Relaxed structures from a DFT study of HCl adsorbed on Si(100)-(2×1), with one OH and one H on each dimer, and every OH on the same side of the row

They can include metastable forms and reference structures, such as a clean host or a free molecule. Learned potentials proposed many of the starting structures, and made any amorphous part.

A slab (ClH25O4Si56), relaxed in r2SCAN+rVV10 with the first 32 atoms held:
86
Lattice="10.8715 0 0 0 10.8715 0 0 0 28" pbc="T T F"
H 0.806 0.806 5.006
H 6.239 0.804 5
H 1.912 1.912 5.006
H 7.35 1.914 5
H 3.524 3.524 5.006
H 8.957 3.522 5
H 4.63 4.63 5.006
H 10.068 4.632 5
H 0.804 6.239 5
H 6.242 6.242 5.006
H 7.348 7.348 5.006
H 1.914 7.35 5
H 3.522 8.957 5
H 8.959 8.959 5.006
H 4.632 10.068 5
H 10.066 10.066 5.006
Si 0 0 5.928
Si 5.436 0 5.928
Si 2.718 2.718 5.928
Si 8.154 2.718 5.928
Si 0 5.436 5.928
Si 5.436 5.436 5.928
Si 2.718 8.154 5.928
Si 8.154 8.154 5.928
Si 4.077 1.359 7.287
Si 9.513 1.359 7.287
Si 1.359 4.077 7.287
Si 6.795 4.077 7.287
Si 4.077 6.795 7.287
Si 9.513 6.795 7.287
Si 1.359 9.513 7.287
Si 6.795 9.513 7.287
Si 8.13 0.021 8.644
Si 5.452 2.692 8.644
Si 10.85 2.743 8.643
Si 8.178 5.422 8.644
Si 2.694 5.457 8.644
Si 0.017 8.127 8.644
Si 5.415 8.178 8.645
Si 2.747 10.853 8.642
Si 1.37 1.368 9.916
Si 4.067 4.069 9.924
Si 6.8 6.804 9.927
Si 9.5 9.5 9.922
Si 6.788 1.353 10.079
Si 9.518 4.087 10.077
Si 1.354 6.79 10.081
Si 4.084 9.518 10.081
Si 5.457 5.411 11.22
Si 0.032 10.841 11.202
Si 2.711 2.72 11.267
Si 8.144 8.159 11.277
Si 8.15 2.724 11.453
Si 0.003 5.434 11.496
Si 2.725 8.149 11.461
Si 5.442 10.867 11.498
Si 9.603 1.28 12.634
Si 4.011 1.431 12.738
Si 6.734 4.14 12.728
Si 4.157 6.705 12.67
Si 9.442 6.862 12.745
Si 1.303 9.572 12.719
Si 1.42 4.009 12.777
Si 6.846 9.439 12.795
Si 2.218 0.494 13.939
Si 0.472 2.17 13.932
Si 4.938 3.226 13.945
Si 10.384 8.657 13.941
Si 8.704 10.394 13.898
Si 3.237 4.955 13.955
Si 7.652 5.929 13.954
Si 5.898 7.599 13.969
H 2.564 0.125 15.345
H 5.312 2.861 15.345
O 10.674 2.412 15.447
H 8.013 5.543 15.351
H 10.747 8.326 15.351
O 8.354 0.089 15.461
O 2.803 5.434 15.483
O 5.253 7.851 15.476
H 8.938 0.799 15.765
H 3.361 6.123 15.864
H 0.325 2.901 16.09
H 5.881 8.158 16.151
H 8.029 9.837 16.507
Cl 7.75 8.756 17.265

A slab (ClH25O4Si56), relaxed in r2SCAN+rVV10 with the first 32 atoms held:
86
Lattice="10.8715 0 0 0 10.8715 0 0 0 28" pbc="T T F"
H 0.806 0.806 5.006
H 6.239 0.804 5
H 1.912 1.912 5.006
H 7.35 1.914 5
H 3.524 3.524 5.006
H 8.957 3.522 5
H 4.63 4.63 5.006
H 10.068 4.632 5
H 0.804 6.239 5
H 6.242 6.242 5.006
H 7.348 7.348 5.006
H 1.914 7.35 5
H 3.522 8.957 5
H 8.959 8.959 5.006
H 4.632 10.068 5
H 10.066 10.066 5.006
Si 0 0 5.928
Si 5.436 0 5.928
Si 2.718 2.718 5.928
Si 8.154 2.718 5.928
Si 0 5.436 5.928
Si 5.436 5.436 5.928
Si 2.718 8.154 5.928
Si 8.154 8.154 5.928
Si 4.077 1.359 7.287
Si 9.513 1.359 7.287
Si 1.359 4.077 7.287
Si 6.795 4.077 7.287
Si 4.077 6.795 7.287
Si 9.513 6.795 7.287
Si 1.359 9.513 7.287
Si 6.795 9.513 7.287
Si 8.13 0.021 8.643
Si 5.45 2.695 8.644
Si 10.851 2.744 8.644
Si 8.182 5.417 8.643
Si 2.694 5.457 8.645
Si 0.02 8.124 8.643
Si 5.415 8.178 8.643
Si 2.741 10.857 8.644
Si 1.366 1.372 9.926
Si 4.063 4.069 9.928
Si 6.802 6.8 9.919
Si 9.507 9.502 9.917
Si 6.791 1.359 10.074
Si 9.523 4.087 10.082
Si 1.353 6.786 10.084
Si 4.078 9.517 10.075
Si 5.456 5.415 11.217
Si 0.021 10.848 11.211
Si 2.706 2.727 11.28
Si 8.155 8.15 11.26
Si 5.436 0.001 11.479
Si 8.163 2.716 11.455
Si 0.012 5.427 11.51
Si 2.718 8.15 11.46
Si 9.596 1.272 12.661
Si 4.01 1.424 12.736
Si 6.733 4.129 12.714
Si 4.151 6.705 12.671
Si 9.457 6.872 12.747
Si 6.859 9.451 12.745
Si 1.298 9.575 12.716
Si 1.423 4.006 12.812
Si 2.22 0.486 13.941
Si 4.948 3.214 13.942
Si 7.629 5.949 13.907
Si 5.901 7.642 13.925
Si 10.368 8.686 13.941
Si 8.662 10.398 13.932
Si 0.473 2.158 13.961
Si 3.263 4.95 13.969
H 2.581 0.104 15.339
H 5.334 2.854 15.34
H 7.943 5.577 15.334
H 10.736 8.367 15.35
O 10.756 2.37 15.5
O 2.918 5.444 15.518
O 5.314 7.946 15.457
O 8.203 10.856 15.464
H 3.473 6.159 15.849
H 8.78 0.635 15.88
H 0.048 3.227 15.917
H 9.568 5.505 15.965
H 5.829 8.54 16.011
Cl 10.843 5.479 16.195
